Relaxed structures: Im-3m Ta(110) on Fd-3m Ge(100)

10 cells of Ta(110) on 5 of Ge(100), with [1-13] along [001]; the film is strained by +3.9% and +0.4% in the plane and −2.5% along its normal. The learned potential PET-MAD placed the film on the substrate, for up to three pairs of terminations. DFT then relaxed up to 6 Å on each side of the interface, with the rest of the substrate held and the rest of the film rigid, and the same atoms of each slab alone.

The interface (Ge80H10Ta50), relaxed in r2SCAN+rVV10:
140
Lattice="4.0008 4.0008 0 -12.0024 8.0016 0 0 0 46.08" pbc="T T F"
H -2.807 2.016 6.653
H -1.188 2.007 6.658
H 1.194 2.016 6.653
H -6.807 6.016 6.653
H -5.189 6.008 6.658
H -2.807 6.016 6.653
H -1.188 6.008 6.658
H -9.19 10.009 6.658
H -6.807 10.017 6.653
H -5.189 10.009 6.658
Ge 0.005 2.009 7.598
Ge -7.996 6.01 7.598
Ge -3.996 6.01 7.598
Ge 0.005 6.01 7.598
Ge -7.996 10.011 7.598
Ge 0.003 0.008 8.975
Ge -3.997 4.009 8.975
Ge 0.003 4.009 8.975
Ge -7.998 8.01 8.975
Ge -3.997 8.01 8.975
Ge -5.998 4.005 10.384
Ge -1.997 4.005 10.384
Ge 2.004 4.005 10.384
Ge -9.999 8.006 10.384
Ge -5.998 8.006 10.384
Ge -1.999 2.005 11.805
Ge 2.001 2.005 11.805
Ge -6 6.005 11.805
Ge -1.999 6.005 11.805
Ge -6 10.006 11.805
Ge 0 2 13.222
Ge -8.002 6.001 13.222
Ge -4.001 6.001 13.222
Ge 0 6.001 13.222
Ge -8.002 10.002 13.222
Ge 0 0 14.636
Ge -4.001 4.001 14.636
Ge 0 4.001 14.636
Ge -8.002 8.002 14.636
Ge -4.001 8.002 14.636
Ge -6.001 4.001 16.051
Ge -2 4.001 16.051
Ge 2 4.001 16.051
Ge -10.002 8.002 16.051
Ge -6.001 8.002 16.051
Ge -2 2 17.465
Ge 2 2 17.465
Ge -6.001 6.001 17.465
Ge -2 6.001 17.465
Ge -6.001 10.002 17.465
Ge 0 2 18.88
Ge -8.002 6.001 18.88
Ge -4.001 6.001 18.88
Ge 0 6.001 18.88
Ge -8.002 10.002 18.88
Ge 0 0 20.294
Ge -4.001 4.001 20.294
Ge 0 4.001 20.294
Ge -8.002 8.002 20.294
Ge -4.001 8.002 20.294
Ge -6.001 4.001 21.709
Ge -2 4.001 21.709
Ge 2 4.001 21.709
Ge -10.002 8.002 21.709
Ge -6.001 8.002 21.709
Ge -2 2 23.123
Ge 2 2 23.123
Ge -6.001 6.001 23.123
Ge -2 6.001 23.123
Ge -6.001 10.002 23.123
Ge -7.995 9.991 24.417
Ge -0.02 1.994 24.537
Ge -4.032 5.942 24.576
Ge -7.966 5.984 24.568
Ge -0.004 6.042 24.63
Ge -11.871 7.921 25.821
Ge -8.051 8.085 25.858
Ge -0.18 3.972 25.99
Ge -3.891 7.957 26.002
Ge -4.27 4.018 26.158
Ge 2.036 3.797 26.931
Ge -6.009 8.201 27.132
Ge -9.973 7.997 27.35
Ge -2.182 7.563 27.863
Ge -3.422 5.043 28.299
Ge -0.993 3.866 28.438
Ge -6.302 6.237 28.442
Ge -2 1.458 28.623
Ge 1.566 2.086 28.604
Ge -5.222 10.031 28.601
Ta -5.231 4.75 30.321
Ta -1.963 6.066 30.296
Ta -9.961 8.073 30.345
Ta -2.825 3.298 30.421
Ta -4.458 7.552 30.409
Ta -0.258 1.786 30.519
Ta 0.465 4.543 30.527
Ta -6.867 9.197 30.532
Ta 2.986 3.02 30.569
Ta -7.67 6.411 30.637
Ta 1.265 2.312 32.736
Ta -1.184 3.916 32.732
Ta -3.577 5.447 32.663
Ta -0.399 6.704 32.699
Ta -5.953 7.037 32.731
Ta -2.814 8.226 32.675
Ta -8.391 8.657 32.721
Ta -5.229 9.82 32.748
Ta -7.531 11.492 32.74
Ta 2.043 5.12 32.756
Ta -0.374 1.671 34.981
Ta 2.827 2.871 34.981
Ta -2.774 3.271 34.981
Ta 0.426 4.472 34.981
Ta -5.175 4.872 34.981
Ta -1.974 6.072 34.981
Ta -7.575 6.472 34.981
Ta -4.375 7.672 34.981
Ta -9.976 8.072 34.981
Ta -6.775 9.273 34.981
Ta 1.226 2.272 37.297
Ta -1.175 3.872 37.297
Ta 2.026 5.072 37.297
Ta -3.575 5.473 37.297
Ta -0.375 6.673 37.297
Ta -5.976 7.073 37.297
Ta -2.775 8.273 37.297
Ta -8.376 8.673 37.297
Ta -5.176 9.873 37.297
Ta -7.576 11.474 37.297
Ta -0.377 1.675 39.435
Ta 2.824 2.875 39.435
Ta -2.777 3.275 39.435
Ta 0.423 4.475 39.435
Ta -5.178 4.875 39.435
Ta -1.977 6.075 39.435
Ta -7.578 6.475 39.435
Ta -4.378 7.676 39.435
Ta -9.979 8.076 39.435
Ta -6.778 9.276 39.435

The strained slab of Im-3m Ta(110) alone (Ta50), relaxed in r2SCAN+rVV10:
50
Lattice="4.0008 4.0008 0 -12.0024 8.0016 0 0 0 22.4" pbc="T T F"
Ta -0.383 1.641 6.751
Ta 2.818 2.84 6.751
Ta -2.783 3.24 6.751
Ta 0.418 4.441 6.751
Ta -5.183 4.841 6.751
Ta -1.983 6.041 6.751
Ta -7.584 6.441 6.751
Ta -4.383 7.641 6.751
Ta -9.985 8.041 6.751
Ta -6.783 9.242 6.751
Ta 1.218 2.24 8.922
Ta -1.183 3.841 8.921
Ta 2.018 5.041 8.922
Ta -3.583 5.441 8.922
Ta -0.383 6.641 8.922
Ta -5.984 7.041 8.922
Ta -2.783 8.242 8.921
Ta -8.384 8.642 8.921
Ta -5.183 9.842 8.922
Ta -7.584 11.442 8.922
Ta -0.383 1.641 11.2
Ta 2.818 2.841 11.2
Ta -2.783 3.241 11.2
Ta 0.417 4.442 11.2
Ta -5.184 4.842 11.2
Ta -1.983 6.042 11.2
Ta -7.584 6.442 11.2
Ta -4.384 7.642 11.2
Ta -9.985 8.043 11.2
Ta -6.784 9.243 11.2
Ta 1.216 2.242 13.516
Ta -1.184 3.842 13.516
Ta 2.017 5.043 13.516
Ta -3.584 5.443 13.516
Ta -0.384 6.643 13.516
Ta -5.985 7.043 13.516
Ta -2.784 8.243 13.516
Ta -8.385 8.643 13.516
Ta -5.185 9.844 13.516
Ta -7.585 11.444 13.516
Ta -0.386 1.645 15.654
Ta 2.815 2.845 15.654
Ta -2.786 3.245 15.654
Ta 0.414 4.445 15.654
Ta -5.187 4.845 15.654
Ta -1.986 6.045 15.654
Ta -7.587 6.446 15.654
Ta -4.387 7.646 15.654
Ta -9.988 8.046 15.654
Ta -6.787 9.246 15.654
